Relaxed structures: Fm-3m CaTe(100) on Fm-3m MgO(100)

4 cells of CaTe(100) on 9 of MgO(100), with [01-1] along [011]; the film is strained by −1.3% and −1.3% in the plane and +0.7% along its normal. The learned potential PET-MAD placed the film on the substrate, for up to three pairs of terminations. DFT then relaxed up to 6 Å on each side of the interface, with the rest of the substrate held and the rest of the film rigid, and the same atoms of each slab alone.

The interface (24 Ca, 81 Mg, 81 O and 24 Te atoms), relaxed in r2SCAN+rVV10:
210
Lattice="8.8772 0 0 0 8.8772 0 0 0 50.4" pbc="T T F"
Mg 2.956 0 7.232
Mg 5.915 0 7.232
Mg 8.875 0 7.232
O 1.477 1.479 7.216
O 4.436 1.479 7.216
O 7.396 1.479 7.216
Mg 2.956 2.959 7.232
Mg 5.915 2.959 7.232
Mg 8.875 2.959 7.232
O 1.477 4.438 7.216
O 4.436 4.438 7.216
O 7.396 4.438 7.216
Mg 2.956 5.918 7.232
Mg 5.915 5.918 7.232
Mg 8.875 5.918 7.232
O 1.477 7.397 7.216
O 4.436 7.397 7.216
O 7.396 7.397 7.216
O 2.956 -0.001 9.339
O 5.915 -0.001 9.339
O 8.874 -0.001 9.339
Mg 1.477 1.479 9.321
Mg 4.436 1.479 9.321
Mg 7.395 1.479 9.321
O 2.956 2.958 9.339
O 5.915 2.958 9.339
O 8.874 2.958 9.339
Mg 1.477 4.439 9.321
Mg 4.436 4.439 9.321
Mg 7.395 4.439 9.321
O 2.956 5.918 9.339
O 5.915 5.918 9.339
O 8.874 5.918 9.339
Mg 1.477 7.397 9.321
Mg 4.436 7.397 9.321
Mg 7.395 7.397 9.321
Mg 2.957 0 11.415
Mg 5.916 0 11.415
Mg 8.875 0 11.415
O 1.478 1.479 11.433
O 4.437 1.479 11.433
O 7.396 1.479 11.433
Mg 2.957 2.959 11.415
Mg 5.916 2.959 11.415
Mg 8.875 2.959 11.415
O 1.478 4.438 11.433
O 4.437 4.438 11.433
O 7.396 4.438 11.433
Mg 2.957 5.918 11.415
Mg 5.916 5.918 11.415
Mg 8.875 5.918 11.415
O 1.478 7.397 11.433
O 4.437 7.397 11.433
O 7.396 7.397 11.433
O 0 0 13.515
O 2.959 0 13.515
O 5.918 0 13.515
Mg 1.48 1.48 13.515
Mg 4.439 1.48 13.515
Mg 7.398 1.48 13.515
O 0 2.959 13.515
O 2.959 2.959 13.515
O 5.918 2.959 13.515
Mg 1.48 4.439 13.515
Mg 4.439 4.439 13.515
Mg 7.398 4.439 13.515
O 0 5.918 13.515
O 2.959 5.918 13.515
O 5.918 5.918 13.515
Mg 1.48 7.398 13.515
Mg 4.439 7.398 13.515
Mg 7.398 7.398 13.515
Mg 0 0 15.608
Mg 2.959 0 15.608
Mg 5.918 0 15.608
O 1.48 1.48 15.608
O 4.439 1.48 15.608
O 7.398 1.48 15.608
Mg 0 2.959 15.608
Mg 2.959 2.959 15.608
Mg 5.918 2.959 15.608
O 1.48 4.439 15.608
O 4.439 4.439 15.608
O 7.398 4.439 15.608
Mg 0 5.918 15.608
Mg 2.959 5.918 15.608
Mg 5.918 5.918 15.608
O 1.48 7.398 15.608
O 4.439 7.398 15.608
O 7.398 7.398 15.608
O 0 0 17.7
O 2.959 0 17.7
O 5.918 0 17.7
Mg 1.48 1.48 17.7
Mg 4.439 1.48 17.7
Mg 7.398 1.48 17.7
O 0 2.959 17.7
O 2.959 2.959 17.7
O 5.918 2.959 17.7
Mg 1.48 4.439 17.7
Mg 4.439 4.439 17.7
Mg 7.398 4.439 17.7
O 0 5.918 17.7
O 2.959 5.918 17.7
O 5.918 5.918 17.7
Mg 1.48 7.398 17.7
Mg 4.439 7.398 17.7
Mg 7.398 7.398 17.7
Mg -0.001 -0.001 19.79
Mg 2.968 -0.001 19.802
Mg 5.91 0 19.803
O 1.487 1.488 19.793
O 4.439 1.489 19.804
O 7.389 1.488 19.793
Mg -0.001 2.967 19.802
Mg 2.962 2.962 19.803
Mg 5.915 2.962 19.803
O 1.489 4.439 19.804
O 4.439 4.439 19.804
O 7.388 4.439 19.805
Mg -0.001 5.91 19.802
Mg 2.962 5.915 19.803
Mg 5.915 5.915 19.804
O 1.487 7.389 19.793
O 4.439 7.388 19.805
O 7.389 7.389 19.794
O 8.876 -0.001 21.828
O 2.969 -0.001 21.877
O 5.909 -0.001 21.882
Mg 1.486 1.486 21.877
Mg 4.439 1.488 21.931
Mg 7.39 1.487 21.881
O 2.981 2.98 21.942
O 5.897 2.981 21.947
O 8.876 2.969 21.878
Mg 1.487 4.439 21.93
Mg 4.439 4.439 21.895
Mg 7.389 4.439 21.934
O 2.981 5.897 21.945
O 8.876 5.909 21.881
Mg 1.486 7.39 21.879
Mg 4.439 7.389 21.933
Mg 7.39 7.39 21.884
O 5.897 5.897 21.95
Mg 0.002 0.001 23.854
O 1.456 1.456 23.928
O 7.423 1.456 23.938
O 1.456 7.422 23.934
O 7.423 7.422 23.944
Mg 2.929 0.001 23.952
Mg 5.946 0.001 23.962
O 4.436 1.455 24.048
Mg 0.002 2.929 23.955
O 1.455 4.437 24.045
Mg 0.002 5.947 23.96
Mg 2.915 2.916 24.099
Mg 5.959 2.916 24.112
O 7.424 4.437 24.06
Mg 2.915 5.959 24.107
Mg 5.959 5.959 24.119
O 4.436 7.424 24.057
O 4.433 4.435 24.461
Ca 4.398 4.415 26.897
Te 2.168 2.19 27.212
Te 6.61 2.186 27.221
Te 2.166 6.63 27.217
Te 6.613 6.635 27.226
Ca 8.823 4.41 27.346
Ca 4.389 8.846 27.347
Ca 8.828 8.849 27.444
Ca 2.193 2.215 30.426
Ca 6.583 2.214 30.429
Te 4.389 4.41 30.384
Ca 2.193 6.604 30.428
Ca 6.584 6.605 30.431
Te 8.827 4.409 30.45
Te 4.388 8.848 30.45
Te 8.828 8.849 30.482
Te 2.169 2.19 33.621
Te 6.607 2.19 33.621
Ca 4.388 4.41 33.621
Ca 8.827 4.41 33.621
Te 2.169 6.629 33.621
Te 6.607 6.629 33.621
Ca 4.388 8.848 33.621
Ca 8.827 8.848 33.621
Ca 2.169 2.19 36.822
Ca 6.607 2.19 36.822
Te 4.388 4.41 36.822
Te 8.827 4.41 36.822
Ca 2.169 6.629 36.822
Ca 6.607 6.629 36.822
Te 4.388 8.848 36.822
Te 8.827 8.848 36.822
Te 2.172 2.192 39.986
Te 6.61 2.192 39.986
Ca 4.393 4.412 40.041
Ca 8.832 4.412 40.041
Te 2.172 6.63 39.986
Te 6.61 6.63 39.986
Ca 4.393 8.85 40.041
Ca 8.832 8.85 40.041
Ca 2.173 2.19 43.089
Ca 6.612 2.19 43.089
Ca 2.173 6.629 43.089
Ca 6.612 6.629 43.089
Te 4.392 4.409 43.261
Te 8.83 4.409 43.261
Te 4.392 8.848 43.261
Te 8.83 8.848 43.261

The strained slab of Fm-3m CaTe(100) alone (24 Ca and 24 Te atoms), relaxed in r2SCAN+rVV10:
48
Lattice="8.8772 0 0 0 8.8772 0 0 0 30.24" pbc="T T F"
Te 2.163 2.186 7.08
Te 6.602 2.186 7.081
Te 2.163 6.626 7.081
Te 6.603 6.626 7.081
Ca 4.384 4.406 7.253
Ca 8.822 4.406 7.256
Ca 4.384 8.845 7.256
Ca 8.822 8.844 7.255
Ca 2.164 2.188 10.296
Ca 6.601 2.188 10.296
Ca 2.164 6.625 10.296
Ca 6.601 6.625 10.296
Te 4.382 4.407 10.354
Te 8.82 4.407 10.355
Te 4.381 8.845 10.355
Te 8.82 8.845 10.354
Te 2.162 2.188 13.519
Te 6.601 2.188 13.519
Ca 4.381 4.407 13.519
Ca 8.82 4.407 13.519
Te 2.162 6.626 13.519
Te 6.601 6.626 13.519
Ca 4.381 8.846 13.519
Ca 8.82 8.846 13.519
Ca 2.162 2.188 16.72
Ca 6.601 2.188 16.72
Te 4.381 4.407 16.72
Te 8.82 4.407 16.72
Ca 2.162 6.626 16.72
Ca 6.601 6.626 16.72
Te 4.381 8.846 16.72
Te 8.82 8.846 16.72
Te 2.165 2.189 19.884
Te 6.604 2.189 19.884
Ca 4.386 4.409 19.939
Ca 8.825 4.409 19.939
Te 2.165 6.628 19.884
Te 6.604 6.628 19.884
Ca 4.386 8.848 19.939
Ca 8.825 8.848 19.939
Ca 2.167 2.188 22.987
Ca 6.605 2.188 22.987
Ca 2.167 6.626 22.987
Ca 6.605 6.626 22.987
Te 4.385 4.407 23.16
Te 8.824 4.407 23.16
Te 4.385 8.845 23.16
Te 8.824 8.845 23.16
